Relaxed point defects in Al2SnO4 (Ama2)

Each is one defect in a periodic cell, named by the atoms that it adds and removes. Nearby atoms may have rearranged, and its site needn't be the most stable one. Unless it was free, the lattice is the bulk crystal's, which may come from another functional.

N in place of one O atom (Al16NO31Sn8, atomic moments summing to 0.7 μB), relaxed in HSE06:
56
Lattice="8.3102 0 -5.0343 -8.3102 0 -5.0343 0 9.4013 -5.0343" pbc="T T T"
Al 0.342 7.811 -12.82
O 0.477 7.601 -11.064
O -4.71 7.534 -11.03
O 3.593 7.517 -11.038
O -2.094 6.401 -10.948
O 0.029 4.718 -10.712
Al -3.748 6.297 -10.265
Al -0.454 6.319 -10.267
Al 0.457 3.132 -10.182
Al 4.586 6.285 -10.245
Sn 2.082 8.897 -10.211
Sn -6.488 9.032 -10.079
N -0.159 0.016 -8.578
O 7.757 6.476 -8.512
O -3.642 6.556 -8.516
O -0.531 6.581 -8.523
O 4.7 6.558 -8.508
O -4.721 2.818 -8.433
O 3.625 2.828 -8.411
O 0.57 2.894 -8.438
O 2.105 7.746 -8.438
O -6.28 7.776 -8.38
O -2.077 1.899 -8.327
O 4.352 9.389 -8.203
Al -4.614 7.817 -7.752
Al -0.422 1.645 -7.679
Sn -2.092 5.215 -7.666
Al 0.463 7.807 -7.727
Al 3.745 7.828 -7.708
Al -3.701 1.616 -7.647
Al 4.638 1.596 -7.627
Sn -6.22 4.226 -7.552
Sn 6.194 5.154 -7.625
Sn 2.122 4.241 -7.511
O 0.52 7.514 -5.984
O -3.62 1.826 -5.902
O -0.481 1.778 -5.933
O 4.768 1.798 -5.876
O 7.755 1.871 -5.913
O -2.085 6.422 -5.916
O 2.111 2.932 -5.847
O -6.228 2.96 -5.844
O 0.021 4.647 -5.689
O 4.158 4.659 -5.651
O -4.16 4.672 -5.644
Al 0.468 3.055 -5.162
Al -0.448 6.241 -5.224
Al -4.596 3.078 -5.125
Al 3.746 3.053 -5.142
Sn -2.128 0.43 -4.989
Sn 6.429 0.523 -4.826
O 0.556 2.849 -3.408
O -2.066 1.766 -3.342
O -4.063 -0.001 -3.123
O -0.029 0.009 -3.08
Al -0.446 1.619 -2.636

N in place of one O atom (Al16NO31Sn8, charge -1), loosely relaxed in HSE06:
56
Lattice="8.3102 0 -5.0343 -8.3102 0 -5.0343 0 9.4013 -5.0343" pbc="T T T"
N 0.003 9.4 -13.544
Al 0.405 7.794 -12.763
O -4.687 7.518 -10.992
O 3.596 7.528 -11.013
O 0.506 7.586 -11.008
O -2.078 6.406 -10.91
O 0.022 4.722 -10.703
Al 0.455 3.125 -10.213
Al -3.731 6.311 -10.22
Al -0.441 6.319 -10.226
Al 4.589 6.306 -10.217
Sn 2.125 8.924 -10.119
Sn -6.531 9.112 -9.935
O -4.71 2.845 -8.466
O 3.613 2.827 -8.475
O 0.557 2.909 -8.463
O 7.754 6.491 -8.466
O -3.599 6.553 -8.469
O -0.54 6.564 -8.479
O 4.7 6.573 -8.478
O -2.064 1.736 -8.365
O -6.245 7.661 -8.372
O 2.075 7.655 -8.421
O 4.134 9.392 -8.167
Al -3.706 1.589 -7.726
Al -0.402 1.604 -7.727
Al 4.621 1.596 -7.654
Al -4.604 7.809 -7.73
Al 0.456 7.802 -7.691
Al 3.692 7.801 -7.656
Sn -6.225 4.215 -7.608
Sn 2.122 4.234 -7.579
Sn -2.082 5.184 -7.615
Sn 6.19 5.164 -7.585
O -0.504 1.812 -5.972
O -3.595 1.869 -5.975
O 4.689 1.877 -5.955
O 7.816 1.857 -5.949
O -6.223 2.989 -5.882
O 2.08 2.985 -5.875
O -2.086 6.405 -5.883
O 0.495 7.545 -5.95
O -0.015 4.677 -5.67
O -4.155 4.698 -5.641
O 4.154 4.697 -5.642
Al -4.588 3.09 -5.18
Al 0.443 3.08 -5.19
Al 3.731 3.083 -5.184
Al -0.452 6.273 -5.182
Sn -2.122 0.476 -5.084
Sn 6.536 0.293 -4.896
O -2.073 1.742 -3.384
O 0.54 2.841 -3.443
O -4.135 0.007 -3.133
O 0.006 0.002 -3.118
Al -0.452 1.6 -2.656

N in place of one O atom (Al16NO31Sn8, charge +1), loosely relaxed in HSE06:
56
Lattice="8.3102 0 -5.0343 -8.3102 0 -5.0343 0 9.4013 -5.0343" pbc="T T T"
N 0.449 9.358 -13.555
Al 0.457 7.713 -12.609
O 0.467 7.66 -10.867
O -2.122 6.517 -10.823
O -4.807 7.711 -10.796
O 3.681 7.657 -10.833
O -0.055 4.8 -10.737
Al 0.426 3.192 -10.337
Al -3.728 6.36 -10.096
Al -0.484 6.368 -10.118
Al 4.622 6.364 -10.069
Sn 2.079 9.04 -9.91
Sn -6.302 8.646 -9.661
O -4.638 2.826 -8.604
O 3.567 2.811 -8.592
O 0.551 2.942 -8.597
O -1.983 1.551 -8.462
O -0.534 6.537 -8.358
O 7.746 6.523 -8.372
O -3.546 6.602 -8.368
O 4.698 6.592 -8.311
O 2.085 7.631 -8.307
O -4.583 9.343 -8.312
O -6.202 7.273 -8.18
O 0.09 9.381 -8.096
Al -0.266 1.552 -7.898
Al 4.475 1.513 -7.835
Al -3.655 1.607 -7.799
Sn -6.238 4.141 -7.785
Sn 2.093 4.259 -7.734
Al 0.472 7.774 -7.602
Al 3.68 7.835 -7.58
Al -4.596 7.716 -7.532
Sn -2.048 5.15 -7.436
Sn 6.211 5.156 -7.431
O -0.465 1.805 -6.138
O 4.657 1.832 -6.104
O -3.567 1.948 -6.062
O 7.727 1.948 -6.065
O -6.238 2.987 -5.994
O 2.085 3.039 -5.992
O -2.061 6.486 -5.771
O 0.647 7.536 -5.833
O -0.066 4.715 -5.69
O -4.149 4.793 -5.606
O 4.156 4.782 -5.643
Sn -2.054 0.524 -5.33
Sn 6.309 0.487 -5.252
Al 0.438 3.097 -5.316
Al 3.733 3.125 -5.308
Al -4.596 3.164 -5.278
Al -0.444 6.296 -5.08
O 0.481 2.79 -3.58
O -2.161 1.505 -3.451
O 4.058 0.022 -3.082
Al -0.495 1.571 -2.757
